Relaxed structures: P4/nmm CaHBr(001) on Fd-3m Ge(100)

5 cells of CaHBr(001) on 5 of Ge(100), with [1-20] along [01-3]; the film is strained by +4.2% and +4.2% in the plane and −7.9% along its normal. The learned potential PET-MAD placed the film on the substrate, for up to three pairs of terminations. DFT then relaxed up to 6 Å on each side of the interface, with the rest of the substrate held and the rest of the film rigid, and the same atoms of each slab alone.

The interface (30 Br, 30 Ca, 80 Ge and 40 H atoms), relaxed in r2SCAN+rVV10:
180
Lattice="4.0008 8.0016 0 -8.0016 4.0008 0 0 0 57.6" pbc="T T F"
H -2.807 2.016 6.816
H -1.188 2.007 6.821
H -6.807 6.016 6.816
H -5.189 6.008 6.821
H -2.807 6.016 6.816
H -1.188 6.008 6.821
H 1.194 6.016 6.816
H 2.812 6.008 6.821
H -2.807 10.017 6.816
H -1.188 10.009 6.821
Ge -3.996 2.009 7.76
Ge 0.005 2.009 7.76
Ge -3.996 6.01 7.76
Ge 0.005 6.01 7.76
Ge -3.996 10.011 7.76
Ge 0.003 0.008 9.137
Ge -3.997 4.009 9.137
Ge 0.003 4.009 9.137
Ge -3.997 8.01 9.137
Ge 0.003 8.01 9.137
Ge -5.998 4.005 10.546
Ge -1.997 4.005 10.546
Ge 2.004 4.005 10.546
Ge -1.997 8.006 10.546
Ge 2.004 8.006 10.546
Ge -1.999 2.005 11.967
Ge -6 6.005 11.967
Ge -1.999 6.005 11.967
Ge 2.001 6.005 11.967
Ge -2 10.006 11.967
Ge -4.001 2 13.384
Ge 0 2 13.384
Ge -4.001 6.001 13.384
Ge 0 6.001 13.384
Ge -4.001 10.002 13.384
Ge 0 0 14.799
Ge -4.001 4.001 14.799
Ge 0 4.001 14.799
Ge -4.001 8.002 14.799
Ge 0 8.002 14.799
Ge -6.001 4.001 16.213
Ge -2 4.001 16.213
Ge 2 4.001 16.213
Ge -2 8.002 16.213
Ge 2 8.002 16.213
Ge -2 2 17.628
Ge -6.001 6.001 17.628
Ge -2 6.001 17.628
Ge 2 6.001 17.628
Ge -2 10.002 17.628
Ge -4.001 2 19.042
Ge 0 2 19.042
Ge -4.001 6.001 19.042
Ge 0 6.001 19.042
Ge -4.001 10.002 19.042
Ge 0 0 20.456
Ge -4.001 4.001 20.456
Ge 0 4.001 20.456
Ge -4.001 8.002 20.456
Ge 0 8.002 20.456
Ge -6.001 4.001 21.871
Ge -2 4.001 21.871
Ge 2 4.001 21.871
Ge -2 8.002 21.871
Ge 2 8.002 21.871
Ge -2 2 23.285
Ge -6.001 6.001 23.285
Ge -2 6.001 23.285
Ge 2 6.001 23.285
Ge -2 10.002 23.285
Ge -0.002 1.974 24.744
Ge -0.003 5.9 24.681
Ge -4.001 6.041 24.703
Ge 0.001 9.969 24.689
Ge -3.993 10.107 24.693
Ge -0.015 7.893 26.038
Ge -4.033 8.115 26.046
Ge -4.062 3.992 26.083
Ge 0.03 3.953 26.198
Ge -7.938 4.031 26.254
Ge -2.005 8.117 27.443
Ge -2.03 3.972 27.606
Ge 1.963 7.864 27.56
Ge -5.924 8.022 27.594
Ge -5.904 4.022 27.718
Ge -3.066 1.911 28.446
Ge -2.946 6.081 28.445
Ge 1.31 5.933 28.973
Ge -5.38 6.11 29.088
Ge -1.526 9.913 29.081
Br -2.115 6.365 31.144
Br -4.595 9.703 31.084
Br 0.121 3.189 31.298
Br 1.211 8.904 31.317
Br -5.266 4.001 31.612
Ca 0.682 5.999 32.408
Ca -4.971 6.829 32.375
Ca -1.704 9.22 32.39
Ca -0.126 0.44 32.62
Ca -2.493 3.613 32.671
H -3.33 8.032 33.632
H 1.889 4.431 33.683
H 2.269 7.193 33.734
H -0.53 7.605 33.659
H -2.974 10.763 33.737
H -1.311 2.01 33.835
H -4.09 2.35 33.8
H -0.904 4.865 33.757
H -3.666 5.287 33.771
H -6.536 5.669 33.774
Ca -5.312 4.018 34.907
Ca 0.304 3.239 35.001
Ca -2.119 6.452 34.985
Ca 1.071 8.792 35.009
Ca -4.522 9.595 34.973
Br -0.115 0.418 36.187
Br -2.516 3.619 36.187
Br 0.685 6.019 36.187
Br -4.916 6.819 36.187
Br -1.716 9.22 36.187
Br 0.286 3.219 38.575
Br -5.316 4.02 38.575
Br -2.115 6.42 38.575
Br 1.086 8.82 38.575
Br -4.515 9.621 38.575
Ca -0.115 0.419 39.778
Ca -2.516 3.62 39.778
Ca 0.685 6.02 39.778
Ca -4.916 6.821 39.778
Ca -1.716 9.221 39.778
H -1.318 2.021 41.009
H -4.116 2.418 41.009
H 1.883 4.421 41.009
H -0.915 4.819 41.009
H -3.718 5.221 41.009
H -6.516 5.619 41.009
H 2.286 7.219 41.009
H -0.518 7.622 41.009
H -3.315 8.02 41.009
H -2.918 10.822 41.009
Ca 0.284 3.22 42.239
Ca -5.317 4.021 42.239
Ca -2.116 6.421 42.239
Ca 1.085 8.822 42.239
Ca -4.517 9.622 42.239
Br -0.115 0.418 43.441
Br -2.516 3.619 43.441
Br 0.685 6.019 43.441
Br -4.916 6.819 43.441
Br -1.716 9.22 43.441
Br 0.286 3.219 45.829
Br -5.316 4.02 45.829
Br -2.115 6.42 45.829
Br 1.086 8.82 45.829
Br -4.515 9.621 45.829
Ca -0.121 0.422 47.022
Ca -2.521 3.623 47.022
Ca 0.679 6.023 47.022
Ca -4.922 6.824 47.022
Ca -1.721 9.224 47.022
H -1.322 2.022 48.258
H -4.12 2.423 48.257
H 1.878 4.422 48.258
H -0.92 4.823 48.257
H -3.723 5.222 48.258
H -6.521 5.624 48.257
H 2.281 7.224 48.257
H -0.522 7.623 48.258
H -3.32 8.024 48.257
H -2.923 10.823 48.258
Ca 0.279 3.224 49.486
Ca -5.322 4.024 49.486
Ca -2.121 6.425 49.486
Ca 1.079 8.825 49.486
Ca -4.522 9.625 49.486
Br -0.12 0.422 50.766
Br -2.521 3.623 50.766
Br 0.68 6.023 50.766
Br -4.921 6.824 50.766
Br -1.721 9.224 50.766

The strained slab of P4/nmm CaHBr(001) alone (30 Br, 30 Ca and 30 H atoms), relaxed in r2SCAN+rVV10:
90
Lattice="4.0008 8.0016 0 -8.0016 4.0008 0 0 0 33.6" pbc="T T F"
Br 0.307 3.207 7.038
Br -5.298 4.007 7.039
Br -2.096 6.401 7.039
Br 1.105 8.806 7.04
Br -4.492 9.605 7.038
Ca -0.094 0.404 8.322
Ca -2.496 3.608 8.321
Ca 0.704 6.002 8.322
Ca -4.897 6.804 8.322
Ca -1.699 9.207 8.321
H -4.098 2.404 9.55
H -0.898 4.802 9.55
H 2.303 7.202 9.549
H -0.498 7.602 9.548
H -1.295 2.003 9.551
H 1.906 4.402 9.551
H -3.697 5.201 9.55
H -6.499 5.603 9.55
H -3.298 8.003 9.551
H -2.896 10.802 9.55
Ca 0.305 3.201 10.791
Ca -5.296 4.002 10.79
Ca -2.096 6.402 10.787
Ca 1.104 8.803 10.782
Ca -4.496 9.603 10.789
Br -0.093 0.396 11.983
Br -2.494 3.597 11.983
Br 0.707 5.997 11.983
Br -4.894 6.798 11.983
Br -1.694 9.198 11.983
Br 0.308 3.198 14.371
Br -5.293 3.998 14.371
Br -2.093 6.398 14.371
Br 1.108 8.799 14.371
Br -4.493 9.599 14.371
Ca -0.093 0.397 15.573
Ca -2.494 3.598 15.573
Ca 0.707 5.998 15.573
Ca -4.894 6.799 15.573
Ca -1.694 9.199 15.573
H -1.296 1.999 16.805
H -4.093 2.397 16.805
H 1.905 4.399 16.805
H -0.893 4.797 16.805
H -3.696 5.2 16.805
H -6.494 5.597 16.805
H 2.308 7.198 16.805
H -0.496 7.6 16.805
H -3.293 7.998 16.805
H -2.896 10.801 16.805
Ca 0.306 3.199 18.035
Ca -5.295 3.999 18.035
Ca -2.094 6.399 18.035
Ca 1.107 8.8 18.035
Ca -4.495 9.6 18.035
Br -0.093 0.396 19.237
Br -2.494 3.597 19.237
Br 0.707 5.997 19.237
Br -4.894 6.798 19.237
Br -1.694 9.198 19.237
Br 0.308 3.198 21.625
Br -5.293 3.998 21.625
Br -2.093 6.398 21.625
Br 1.108 8.799 21.625
Br -4.493 9.599 21.625
Ca -0.099 0.4 22.818
Ca -2.499 3.601 22.818
Ca 0.702 6.001 22.818
Ca -4.899 6.802 22.818
Ca -1.699 9.202 22.818
H -1.3 2 24.054
H -4.098 2.401 24.053
H 1.9 4.4 24.054
H -0.898 4.802 24.053
H -3.701 5.2 24.054
H -6.499 5.602 24.053
H 2.303 7.202 24.053
H -0.5 7.601 24.054
H -3.298 8.002 24.053
H -2.901 10.802 24.054
Ca 0.301 3.202 25.282
Ca -5.3 4.002 25.282
Ca -2.099 6.403 25.282
Ca 1.102 8.803 25.282
Ca -4.5 9.604 25.282
Br -0.098 0.401 26.562
Br -2.499 3.601 26.562
Br 0.702 6.002 26.562
Br -4.899 6.802 26.562
Br -1.699 9.202 26.562
